Relaxed structures from a DFT study of gaseous Ge(SH)4; name: tetrakis(sulfanyl)germane

They can include metastable forms and fragments. An ion may have rearranged or come apart. Learned potentials proposed many of the starting structures.

The neutral form of Ge(SH)4 (1 Ge, 4 H and 4 S atoms, singlet), relaxed in ωB97X-D3(BJ):
9
pbc="F F F"
Ge 0 0 -0.002
S 0.714 -1.607 -1.324
H -0.215 -1.354 -2.256
S 1.606 0.108 1.498
H 0.894 0.901 2.31
S -1.98 -0.404 0.867
H -1.65 -1.653 1.22
S -0.338 1.905 -1.051
H 0.969 2.105 -1.262

The cation of Ge(SH)4 (1 Ge, 4 H and 4 S atoms, charge +1, doublet), relaxed in ωB97X-D3(BJ):
9
pbc="F F F"
Ge -0.027 -0.03 0.137
S 0.825 -1.021 -1.703
H -0.391 -1.348 -2.174
S 1.572 0.137 1.572
H 0.778 0.724 2.484
S -2.028 -0.583 0.717
H -1.591 -1.5 1.596
S -0.206 1.614 -1.399
H 1.069 2.006 -1.231

The anion of Ge(SH)4 (1 Ge, 4 H and 4 S atoms, charge -1, doublet), relaxed in ωB97X-D3(BJ):
9
pbc="F F F"
Ge 0.049 0.05 -0.314
S 0.618 -2.223 -0.967
H -0.206 -2.177 -2.019
S 1.606 0.011 1.352
H 1.206 1.186 1.85
S -1.981 -0.32 0.655
H -1.77 -1.639 0.733
S -0.374 2.438 -0.403
H 0.852 2.673 -0.887
